Relaxed point defects in CoAs2 (P21/c)

Each is one defect in a periodic cell, named by the atoms that it adds and removes. Nearby atoms may have rearranged, and its site needn't be the most stable one. Unless it was free, the lattice is the bulk crystal's, which may come from another functional.

One interstitial As atom (As49Co24, charge +3), relaxed in r2SCAN:
73
Lattice="0.6629 0 10.696 8.4982 -5.8473 -5.2988 8.4982 5.8473 -5.2988" pbc="T T T"
As 15.598 -0.796 -9.667
As 13.995 0.78 -8.698
Co 13.537 -0.019 -6.435
As 15.363 1.188 -6.244
As 12.622 2.169 -5.989
As 17.179 -0.065 -5.561
As 10.193 -2.142 -4.572
As 10.229 3.66 -4.644
As 7.122 -0.785 -4.375
As 13.028 -0.803 -4.341
Co 9.298 -0.005 -4.155
Co 15.235 0.003 -4.116
Co 6.397 -2.895 -3.798
Co 12.295 -2.915 -3.751
Co 6.412 2.919 -3.78
Co 12.313 2.915 -3.753
As 8.562 -3.699 -3.558
As 8.558 2.082 -3.6
As 5.515 0.779 -3.338
As 11.416 0.762 -3.316
As 9.126 4.684 -2.286
As 14.778 -0.789 -1.883
As 8.888 -0.734 -1.931
As 5.749 -2.071 -1.754
As 11.73 -2.117 -1.691
As 5.825 3.71 -1.707
As 11.674 3.672 -1.655
Co 7.928 -2.803 -1.516
Co 7.972 2.821 -1.495
Co 5.067 0.011 -1.109
Co 10.991 -0.029 -1.08
Co 16.859 -0.023 -1.014
As 7.237 0.761 -0.885
As 13.153 0.78 -0.868
As 10.012 -3.59 -0.652
As 4.194 2.16 -0.682
As 10.08 2.084 -0.61
As 7.603 -2.099 0.787
As 13.477 -2.142 0.793
As 7.604 3.565 0.763
As 4.497 -0.788 0.986
As 10.415 -0.786 1.006
Co 0.785 0.022 1.102
Co 6.662 0.012 1.206
Co 12.576 -0.002 1.219
Co 9.704 -2.895 1.6
Co 9.694 2.878 1.626
As 5.989 -3.692 1.805
As 11.871 -3.694 1.819
As 5.911 2.092 1.818
As 11.86 2.111 1.806
As 8.78 0.748 2.034
As 2.871 0.786 2.008
As 8.893 -5.009 2.22
As 6.253 -0.784 3.433
As 12.128 -0.785 3.438
As 9.088 -2.13 3.679
As 9.054 3.674 3.691
Co 5.366 -2.935 3.869
Co 11.251 -2.925 3.893
Co 5.356 2.906 3.873
Co 11.22 2.9 3.861
Co 8.36 -0.018 4.248
Co 2.461 -0.022 4.269
As 4.64 0.787 4.457
As 10.525 0.773 4.459
As 7.458 -3.701 4.697
As 7.448 2.115 4.688
As 4.966 -2.14 6.087
As 2.041 -0.875 6.54
Co 4.093 0.025 6.527
As 3.648 -0.776 8.79
As 2.061 0.807 9.788

One interstitial As atom (As49Co24, charge -1), loosely relaxed in r2SCAN:
73
Lattice="0.6629 0 10.696 8.4982 -5.8473 -5.2988 8.4982 5.8473 -5.2988" pbc="T T T"
As 15.646 -0.778 -9.666
As 14.078 0.796 -8.623
As 11.491 -0.76 -7.161
Co 13.602 0.006 -6.427
As 15.734 0.801 -6.16
As 12.715 2.154 -5.977
As 10.161 -2.12 -4.579
As 10.192 3.722 -4.542
As 13.021 -0.785 -4.368
As 7.131 -0.78 -4.348
Co 9.273 0.023 -4.14
Co 15.163 0.021 -4.07
Co 6.413 -2.904 -3.803
Co 12.28 -2.909 -3.825
Co 12.305 2.945 -3.795
Co 6.46 2.944 -3.743
As 8.562 -3.695 -3.553
As 8.567 2.145 -3.554
As 11.387 0.799 -3.422
As 5.533 0.784 -3.324
As 8.779 -0.766 -1.947
As 8.847 5.094 -1.891
As 11.651 -2.141 -1.753
As 14.732 -0.75 -1.845
As 5.812 -2.129 -1.715
As 5.8 3.732 -1.703
As 11.781 3.79 -1.747
Co 7.944 -2.924 -1.463
Co 7.93 2.944 -1.44
Co 10.885 0.044 -1.309
Co 5.07 -0.006 -1.133
Co 16.853 -0.003 -1.069
As 7.214 0.801 -0.89
As 10.048 2.278 -0.932
As 10 -3.774 -0.756
As 13.093 0.779 -0.827
As 4.194 2.151 -0.711
As 11.02 -1.518 0.599
As 13.569 -2.167 0.83
As 7.603 -2.114 0.778
As 7.552 3.728 0.771
As 4.483 -0.777 0.938
As 10.363 0.686 0.931
Co 0.798 0.022 1.197
Co 6.595 0.017 1.185
Co 12.662 0.056 1.392
Co 9.677 -3.015 1.542
Co 9.681 2.99 1.574
As 5.97 -3.689 1.788
As 5.893 2.178 1.782
As 11.882 -3.781 1.9
As 8.768 -5.096 2.013
As 2.893 0.795 1.952
As 11.998 2.267 1.962
As 8.426 0.911 2.215
As 6.245 -0.765 3.433
As 9.098 -2.125 3.603
As 9.1 3.737 3.668
Co 5.356 -2.925 3.879
Co 11.25 -2.929 3.917
Co 5.358 2.943 3.888
Co 11.239 2.951 3.964
Co 2.492 -0.004 4.173
Co 8.358 -0.008 4.281
As 4.643 0.815 4.455
As 10.528 0.799 4.505
As 7.471 -3.695 4.653
As 7.453 2.181 4.719
As 5.042 -2.097 6.065
As 1.918 -0.786 6.266
Co 4.078 0.004 6.535
As 3.63 -0.749 8.785
As 2.003 0.798 9.801

One interstitial As atom (As49Co24, charge +2, atomic moments summing to 1 μB), relaxed in r2SCAN:
73
Lattice="0.6629 0 10.696 8.4982 -5.8473 -5.2988 8.4982 5.8473 -5.2988" pbc="T T T"
As 15.599 -0.82 -9.665
As 14 0.761 -8.686
Co 13.553 -0.035 -6.437
As 15.616 0.854 -6.415
As 12.683 2.129 -5.993
As 10.201 -2.128 -4.584
As 10.191 3.689 -4.596
As 7.123 -0.783 -4.361
As 12.997 -0.795 -4.36
Co 9.286 0.009 -4.146
Co 15.15 -0.009 -4.119
Co 6.429 -2.91 -3.757
Co 12.291 -2.917 -3.78
Co 6.395 2.912 -3.791
Co 12.284 2.921 -3.777
As 8.596 -3.695 -3.587
As 8.558 2.123 -3.577
As 5.518 0.772 -3.342
As 11.391 0.772 -3.339
As 8.801 5.007 -2.098
As 8.867 -0.758 -1.93
As 14.779 -0.801 -1.88
As 5.794 -2.123 -1.706
As 11.75 -2.097 -1.724
As 5.785 3.686 -1.717
As 11.682 3.685 -1.715
Co 7.959 -2.893 -1.526
Co 7.952 2.897 -1.497
Co 5.084 -0.01 -1.122
Co 10.989 -0.019 -1.108
Co 16.866 -0.039 -0.978
As 7.241 0.783 -0.9
As 13.153 0.775 -0.876
As 10.068 -3.596 -0.697
As 4.176 2.132 -0.697
As 10.054 2.099 -0.692
As 8.949 -5.686 0.382
As 7.567 -2.106 0.711
As 13.452 -2.172 0.788
As 7.618 3.611 0.761
As 4.502 -0.793 0.956
As 10.406 -0.776 0.98
Co 0.797 0.006 1.107
Co 6.662 0.014 1.181
Co 12.572 -0.018 1.211
Co 9.672 -2.843 1.59
Co 9.715 2.816 1.602
As 5.963 -3.698 1.765
As 11.82 -3.724 1.804
As 5.928 2.114 1.788
As 11.889 2.07 1.847
As 8.766 0.732 2.026
As 2.882 0.774 1.964
As 8.489 -4.694 2.432
As 6.245 -0.776 3.419
As 12.131 -0.788 3.437
As 9.098 -2.092 3.699
As 9.092 3.695 3.657
Co 5.347 -2.93 3.86
Co 11.238 -2.93 3.882
Co 5.364 2.902 3.86
Co 11.253 2.888 3.894
Co 2.466 -0.021 4.175
Co 8.358 -0.004 4.253
As 4.639 0.782 4.439
As 10.53 0.776 4.476
As 7.462 2.134 4.67
As 7.424 -3.67 4.754
As 5.022 -2.18 6.096
As 2.244 -1.162 6.297
Co 4.104 0.001 6.537
As 3.658 -0.789 8.787
As 2.049 0.781 9.762

One interstitial As atom (As49Co24, charge +4, atomic moments summing to 1 μB), relaxed in r2SCAN:
73
Lattice="0.6629 0 10.696 8.4982 -5.8473 -5.2988 8.4982 5.8473 -5.2988" pbc="T T T"
As 15.588 -0.797 -9.681
As 13.994 0.779 -8.708
Co 13.536 -0.026 -6.436
As 15.347 1.174 -6.265
As 12.627 2.169 -5.982
As 10.194 -2.139 -4.574
As 10.23 3.654 -4.633
As 7.123 -0.786 -4.375
As 13.025 -0.801 -4.345
Co 9.297 -0.007 -4.15
Co 15.242 0.017 -4.127
Co 6.4 -2.897 -3.795
Co 12.296 -2.914 -3.754
Co 6.41 2.919 -3.785
Co 12.313 2.918 -3.749
As 8.563 -3.695 -3.566
As 8.554 2.081 -3.604
As 5.519 0.779 -3.339
As 11.415 0.763 -3.315
As 9.071 4.72 -2.299
As 14.78 -0.788 -1.887
As 8.888 -0.741 -1.928
As 5.753 -2.074 -1.752
As 11.73 -2.115 -1.697
As 5.813 3.704 -1.716
As 11.69 3.67 -1.648
Co 7.933 -2.826 -1.51
Co 7.978 2.848 -1.499
Co 5.076 0.011 -1.11
Co 10.991 -0.028 -1.081
Co 16.861 -0.022 -1.015
As 7.245 0.768 -0.889
As 13.154 0.78 -0.87
As 4.193 2.155 -0.683
As 10.022 -3.59 -0.645
As 10.081 2.093 -0.61
As 8.689 5.759 -0.226
As 7.606 -2.099 0.784
As 13.474 -2.142 0.786
As 7.61 3.556 0.771
As 4.499 -0.786 0.985
As 10.413 -0.784 1.007
Co 0.785 0.021 1.103
Co 6.665 0.016 1.201
Co 12.575 -0.001 1.218
Co 9.703 -2.893 1.601
Co 9.697 2.876 1.629
As 5.99 -3.687 1.802
As 11.871 -3.692 1.819
As 5.899 2.085 1.818
As 11.86 2.111 1.809
As 8.781 0.745 2.037
As 2.872 0.788 2.004
As 8.894 -4.999 2.229
As 6.253 -0.782 3.43
As 12.123 -0.786 3.437
As 9.089 -2.127 3.681
As 9.055 3.674 3.692
Co 5.366 -2.934 3.87
Co 11.251 -2.926 3.893
Co 5.354 2.905 3.866
Co 11.224 2.899 3.87
Co 8.358 -0.017 4.249
Co 2.443 -0.033 4.263
As 4.639 0.785 4.456
As 10.524 0.772 4.464
As 7.459 -3.699 4.695
As 7.445 2.112 4.685
As 4.973 -2.139 6.09
Co 4.095 0.026 6.526
As 2.053 -0.878 6.563
As 3.654 -0.777 8.799
As 2.064 0.806 9.787

Co in place of one As atom (As47Co25, charge -2), relaxed in r2SCAN:
72
Lattice="0.6629 0 10.696 8.4982 -5.8473 -5.2988 8.4982 5.8473 -5.2988" pbc="T T T"
As 15.602 -0.778 -9.684
As 14.045 0.783 -8.585
Co 13.488 -0.033 -6.481
As 12.709 2.121 -6.002
As 10.192 -2.136 -4.571
As 10.187 3.707 -4.588
As 7.121 -0.788 -4.382
As 13.054 -0.763 -4.376
Co 9.28 0.015 -4.151
Co 15.184 0.004 -3.986
Co 6.411 -2.917 -3.79
Co 12.293 -2.906 -3.771
Co 6.403 2.929 -3.805
Co 12.285 2.934 -3.778
As 8.562 2.138 -3.569
As 8.567 -3.715 -3.54
As 5.507 0.773 -3.357
As 11.404 0.763 -3.34
As 8.857 5.052 -2.011
As 8.879 -0.768 -1.919
As 14.749 -0.771 -1.84
As 5.829 -2.151 -1.701
As 11.701 -2.13 -1.701
As 5.801 3.74 -1.732
As 11.684 3.712 -1.697
Co 8 -2.875 -1.498
Co 7.964 2.916 -1.495
Co 5.106 -0.009 -1.126
Co 10.986 -0.01 -1.112
Co 16.863 -0.009 -1.053
As 7.256 0.785 -0.892
As 13.14 0.8 -0.834
As 10 -3.717 -0.657
As 10.073 2.146 -0.669
As 4.202 2.151 -0.701
Co 8.508 -5.434 -0.237
As 7.564 -2.145 0.748
As 7.586 3.765 0.732
As 13.458 -2.133 0.801
As 4.504 -0.782 0.948
As 10.404 -0.776 0.982
Co 0.782 0.014 1.115
Co 6.661 0.026 1.191
Co 12.561 0.022 1.238
Co 9.678 -2.894 1.586
Co 9.673 2.932 1.551
As 5.95 -3.728 1.754
As 11.836 -3.706 1.815
As 11.841 2.143 1.821
As 5.95 2.158 1.776
As 2.878 0.786 1.959
As 8.773 0.786 2.001
As 8.796 -5.018 2.078
As 6.243 -0.764 3.422
As 12.12 -0.771 3.443
As 9.087 3.707 3.637
As 9.08 -2.133 3.661
Co 5.349 -2.923 3.859
Co 11.247 -2.92 3.903
Co 5.351 2.919 3.869
Co 11.25 2.92 3.903
Co 2.484 -0.018 4.155
Co 8.357 -0.004 4.233
As 4.619 0.785 4.45
As 10.521 0.794 4.469
As 7.449 -3.697 4.683
As 7.453 2.146 4.658
As 4.963 -2.138 6.096
As 1.86 -0.77 6.268
Co 4.076 0.02 6.543
As 3.661 -0.777 8.755
As 2.057 0.789 9.776

Co in place of one As atom (As47Co25, charge -1, atomic moments summing to 1.1 μB), loosely relaxed in r2SCAN:
72
Lattice="0.6629 0 10.696 8.4982 -5.8473 -5.2988 8.4982 5.8473 -5.2988" pbc="T T T"
As 15.608 -0.783 -9.693
As 14.063 0.781 -8.58
Co 13.483 -0.032 -6.485
As 12.705 2.12 -6.004
As 10.192 -2.138 -4.57
As 10.192 3.704 -4.583
As 7.127 -0.792 -4.383
As 13.055 -0.764 -4.376
Co 9.281 0.017 -4.146
Co 15.184 -0.014 -3.942
Co 6.42 -2.917 -3.789
Co 12.293 -2.911 -3.765
Co 6.409 2.927 -3.801
Co 12.292 2.934 -3.773
As 8.564 2.136 -3.561
As 8.565 -3.723 -3.543
As 5.514 0.773 -3.355
As 11.406 0.768 -3.339
As 8.868 5.052 -2.018
As 8.884 -0.765 -1.922
As 14.746 -0.78 -1.816
As 5.827 -2.144 -1.702
As 11.708 -2.114 -1.707
As 5.8 3.738 -1.73
As 11.688 3.708 -1.686
Co 7.988 -2.894 -1.501
Co 7.967 2.922 -1.483
Co 5.101 -0.005 -1.123
Co 10.987 0.002 -1.109
Co 16.85 -0.019 -1.075
As 7.257 0.789 -0.888
As 13.138 0.807 -0.823
As 10.078 2.142 -0.665
As 4.196 2.151 -0.695
As 10.054 -3.677 -0.65
Co 8.186 -5.22 -0.422
As 7.566 -2.153 0.751
As 13.467 -2.133 0.804
As 7.576 3.741 0.776
As 4.508 -0.784 0.954
As 10.411 -0.775 0.979
Co 0.789 0.002 1.113
Co 6.663 0.017 1.194
Co 12.567 0.018 1.25
Co 9.704 -2.897 1.579
Co 9.685 2.927 1.562
As 5.954 -3.735 1.77
As 11.85 -3.708 1.821
As 5.949 2.148 1.78
As 11.854 2.139 1.827
As 8.834 -5.053 1.996
As 2.88 0.782 1.974
As 8.777 0.777 2.001
As 6.251 -0.772 3.418
As 12.121 -0.777 3.445
As 9.08 -2.137 3.649
As 9.086 3.7 3.644
Co 5.352 -2.921 3.864
Co 11.243 -2.926 3.901
Co 5.349 2.915 3.873
Co 11.25 2.919 3.9
Co 2.472 -0.018 4.201
Co 8.362 -0.005 4.23
As 4.632 0.785 4.446
As 10.525 0.795 4.475
As 7.455 -3.705 4.672
As 7.454 2.14 4.663
As 4.977 -2.144 6.098
As 1.918 -0.798 6.296
Co 4.077 0.012 6.529
As 3.657 -0.771 8.752
As 2.04 0.788 9.762

Co in place of one As atom (As47Co25, charge +1, atomic moments summing to 4.9 μB), loosely relaxed in r2SCAN:
72
Lattice="0.6629 0 10.696 8.4982 -5.8473 -5.2988 8.4982 5.8473 -5.2988" pbc="T T T"
As 15.617 -0.784 -9.68
As 13.993 0.783 -8.675
Co 13.579 -0.003 -6.441
As 15.734 0.792 -6.186
As 12.684 2.147 -6.013
Co 10.175 -2.227 -4.615
As 10.191 3.701 -4.568
As 7.094 -0.791 -4.385
As 12.964 -0.79 -4.373
Co 9.228 0.044 -4.132
Co 15.149 0.007 -4.097
Co 6.37 -2.912 -3.803
Co 12.329 -2.944 -3.812
Co 6.386 2.932 -3.81
Co 12.284 2.928 -3.779
As 8.562 -3.639 -3.547
As 8.546 2.171 -3.546
As 5.486 0.784 -3.38
As 11.364 0.777 -3.345
As 8.869 -0.796 -1.914
As 14.75 -0.78 -1.872
As 8.852 5.071 -1.893
As 11.667 -2.14 -1.757
As 5.807 -2.134 -1.712
As 5.807 3.725 -1.723
As 11.697 3.711 -1.689
Co 7.962 2.912 -1.453
Co 7.958 -2.931 -1.441
Co 5.09 -0.011 -1.142
Co 10.974 -0.015 -1.11
Co 16.866 -0.005 -1.068
As 7.255 0.778 -0.888
As 13.132 0.785 -0.859
As 10.073 -3.71 -0.685
As 4.197 2.139 -0.72
As 10.071 2.131 -0.68
As 7.569 -2.143 0.789
As 13.444 -2.132 0.787
As 7.56 3.715 0.774
As 4.513 -0.794 0.945
As 10.39 -0.79 0.98
Co 0.789 0.012 1.163
Co 6.671 -0.003 1.197
Co 12.555 0.013 1.228
Co 9.668 -2.915 1.557
Co 9.664 2.934 1.553
As 5.944 -3.718 1.787
As 11.834 -3.717 1.771
As 5.969 2.12 1.783
As 11.824 2.132 1.806
As 2.892 0.78 1.947
As 8.766 -5.063 1.996
As 8.776 0.77 2.001
As 6.269 -0.78 3.433
As 12.137 -0.777 3.495
As 9.08 3.72 3.639
As 9.148 -2.138 3.734
Co 11.296 -2.959 3.859
Co 5.358 -2.932 3.872
Co 5.368 2.913 3.866
Co 11.241 2.925 3.895
Co 2.466 -0.011 4.183
Co 8.375 -0.005 4.243
As 4.638 0.788 4.428
As 10.515 0.808 4.481
As 7.458 -3.708 4.662
As 7.465 2.141 4.658
As 4.938 -2.136 6.104
As 1.887 -0.784 6.276
Co 4.049 0.008 6.511
As 3.648 -0.777 8.757
As 2.025 0.789 9.769

As in place of one Co atom (As49Co23, charge +2), loosely relaxed in r2SCAN:
72
Lattice="0.6629 0 10.696 8.4982 -5.8473 -5.2988 8.4982 5.8473 -5.2988" pbc="T T T"
As 14.003 0.771 -8.67
Co 13.615 -0.015 -6.443
As 15.76 0.79 -6.172
As 12.707 2.141 -6.008
As 10.238 -2.129 -4.6
As 10.267 3.473 -4.622
As 7.107 -0.771 -4.386
As 13.017 -0.79 -4.365
Co 9.279 0.009 -4.138
Co 15.17 0.007 -4.077
Co 6.38 -2.91 -3.812
Co 12.317 -2.917 -3.758
Co 6.404 2.947 -3.831
Co 12.311 2.926 -3.744
As 8.536 -3.514 -3.545
As 8.536 2.124 -3.536
As 5.501 0.79 -3.349
As 11.401 0.759 -3.324
As 8.868 -0.766 -1.902
As 14.675 -0.798 -1.905
As 5.81 -2.126 -1.715
As 11.694 -2.13 -1.689
As 5.814 3.701 -1.73
As 8.934 5.037 -1.672
As 11.716 3.699 -1.641
Co 7.985 -2.934 -1.456
Co 7.981 2.918 -1.441
Co 16.762 -0.007 -1.221
Co 5.085 -0.008 -1.114
Co 10.972 -0.012 -1.103
As 7.247 0.792 -0.879
As 13.12 0.793 -0.861
As 10.102 -3.697 -0.651
As 4.173 2.142 -0.702
As 10.08 2.129 -0.655
As 7.575 -2.134 0.771
As 13.45 -2.131 0.77
As 16.151 -0.797 0.842
As 7.585 3.699 0.777
As 4.539 -0.796 0.971
As 10.394 -0.785 0.974
Co 6.685 0.008 1.197
Co 12.548 0.015 1.214
As 0.905 -0.006 1.264
Co 9.688 -2.908 1.546
Co 9.691 2.917 1.576
As 5.956 -3.716 1.783
As 11.851 -3.703 1.803
As 5.976 2.132 1.787
As 11.84 2.126 1.802
As 8.79 -5.051 1.919
As 8.791 0.768 2.008
As 3.077 0.785 2.135
As 6.28 -0.779 3.428
As 12.157 -0.774 3.43
As 9.085 -2.126 3.634
As 9.045 3.717 3.61
Co 5.364 -2.934 3.87
Co 11.232 -2.922 3.861
Co 5.351 2.914 3.857
Co 11.224 2.914 3.879
Co 8.376 -0.013 4.237
Co 2.544 -0.017 4.29
As 4.696 0.787 4.474
As 10.524 0.774 4.463
As 7.468 -3.716 4.619
As 7.464 2.135 4.652
As 4.958 -2.128 6.101
As 1.915 -0.807 6.312
Co 4.067 0.012 6.532
As 3.643 -0.767 8.752
As 1.943 0.789 9.601

As in place of one Co atom (As49Co23, charge +4), relaxed in r2SCAN:
72
Lattice="0.6629 0 10.696 8.4982 -5.8473 -5.2988 8.4982 5.8473 -5.2988" pbc="T T T"
As 13.993 0.791 -8.661
Co 13.602 -0.01 -6.446
As 15.721 0.829 -6.183
As 12.704 2.142 -6.014
As 10.233 -2.099 -4.6
As 10.276 3.475 -4.631
As 7.106 -0.772 -4.388
As 13.017 -0.786 -4.372
Co 9.279 0.016 -4.135
Co 15.176 0.014 -4.089
Co 6.378 -2.903 -3.816
Co 12.315 -2.898 -3.774
Co 6.401 2.937 -3.823
Co 12.309 2.926 -3.748
As 8.534 -3.496 -3.554
As 8.537 2.123 -3.55
As 5.487 0.784 -3.367
As 11.397 0.77 -3.325
As 8.867 -0.758 -1.9
As 14.688 -0.795 -1.908
As 5.803 -2.115 -1.715
As 11.693 -2.123 -1.692
As 5.8 3.713 -1.738
As 11.704 3.692 -1.65
As 8.884 5.019 -1.573
Co 7.978 -2.915 -1.457
Co 7.975 2.927 -1.473
Co 16.779 -0.02 -1.153
Co 5.074 0.009 -1.119
Co 10.964 -0.012 -1.108
As 7.241 0.798 -0.882
As 13.114 0.79 -0.867
As 10.084 -3.69 -0.671
As 10.07 2.12 -0.659
As 4.181 2.151 -0.717
As 7.572 -2.119 0.779
As 13.444 -2.132 0.774
As 7.593 3.707 0.782
As 16.107 -0.809 0.877
As 4.538 -0.801 0.968
As 10.394 -0.788 0.976
As 0.976 0.067 1.123
Co 6.68 0.019 1.204
Co 12.551 0.007 1.215
Co 9.681 -2.909 1.545
Co 9.682 2.908 1.579
As 5.96 -3.71 1.781
As 11.838 -3.703 1.791
As 5.964 2.134 1.777
As 11.837 2.117 1.797
As 8.778 -5.051 1.933
As 8.787 0.773 2
As 3.091 0.803 2.128
As 6.264 -0.779 3.428
As 12.149 -0.772 3.437
As 9.072 -2.123 3.631
As 9.047 3.704 3.626
Co 5.351 2.916 3.849
Co 5.357 -2.936 3.867
Co 11.232 -2.916 3.877
Co 11.226 2.909 3.87
Co 8.359 -0.011 4.228
Co 2.475 -0.027 4.255
As 4.669 0.789 4.456
As 10.515 0.777 4.457
As 7.46 -3.716 4.619
As 7.452 2.124 4.65
As 4.952 -2.13 6.095
As 1.911 -0.818 6.334
Co 4.054 0.007 6.522
As 3.66 -0.785 8.745
As 1.954 0.81 9.528

As in place of one Co atom (As49Co23, charge +1, atomic moments summing to 1 μB), loosely relaxed in r2SCAN:
72
Lattice="0.6629 0 10.696 8.4982 -5.8473 -5.2988 8.4982 5.8473 -5.2988" pbc="T T T"
As 14.019 0.762 -8.692
Co 13.607 -0.017 -6.459
As 15.747 0.797 -6.137
As 12.698 2.135 -6.019
As 10.215 -2.138 -4.58
As 10.273 3.509 -4.601
As 7.123 -0.782 -4.385
As 13.052 -0.79 -4.345
Co 9.287 0.01 -4.135
Co 15.252 0.014 -3.972
Co 6.394 -2.91 -3.819
Co 12.322 -2.924 -3.76
Co 6.425 2.945 -3.83
Co 12.328 2.904 -3.75
As 8.542 -3.551 -3.507
As 8.56 2.128 -3.536
As 5.516 0.788 -3.353
As 11.412 0.752 -3.333
As 8.851 -0.762 -1.901
As 14.604 -0.809 -1.867
As 5.801 -2.125 -1.722
As 11.682 -2.131 -1.698
As 5.815 3.71 -1.733
As 11.706 3.699 -1.668
As 8.926 5.047 -1.666
Co 7.956 -2.907 -1.426
Co 16.676 -0.009 -1.378
Co 7.978 2.925 -1.436
Co 5.076 -0.004 -1.12
Co 10.961 -0.013 -1.107
As 7.239 0.8 -0.881
As 13.091 0.813 -0.854
As 10.094 -3.696 -0.674
As 4.166 2.145 -0.707
As 10.077 2.13 -0.666
As 7.582 -2.122 0.786
As 13.469 -2.134 0.793
As 16.215 -0.777 0.808
As 7.603 3.689 0.796
As 4.533 -0.804 0.956
As 10.4 -0.785 0.972
Co 6.68 0.013 1.202
Co 12.552 0.011 1.216
As 0.866 -0.037 1.282
Co 9.704 -2.903 1.534
Co 9.706 2.907 1.564
As 5.977 -3.695 1.809
As 11.863 -3.702 1.814
As 5.973 2.132 1.795
As 11.856 2.124 1.811
As 8.863 -5.028 1.886
As 8.796 0.766 2.005
As 3.06 0.776 2.106
As 6.273 -0.77 3.432
As 12.15 -0.777 3.438
As 9.087 -2.126 3.627
As 9.043 3.707 3.592
Co 5.351 -2.918 3.87
Co 11.225 -2.928 3.871
Co 5.336 2.912 3.868
Co 11.219 2.903 3.877
Co 8.377 -0.012 4.234
Co 2.547 -0.015 4.271
As 4.69 0.789 4.474
As 10.531 0.774 4.471
As 7.447 -3.703 4.598
As 7.461 2.139 4.652
As 4.961 -2.135 6.102
As 1.946 -0.822 6.298
Co 4.074 0.012 6.533
As 3.62 -0.764 8.764
As 1.889 0.769 9.633
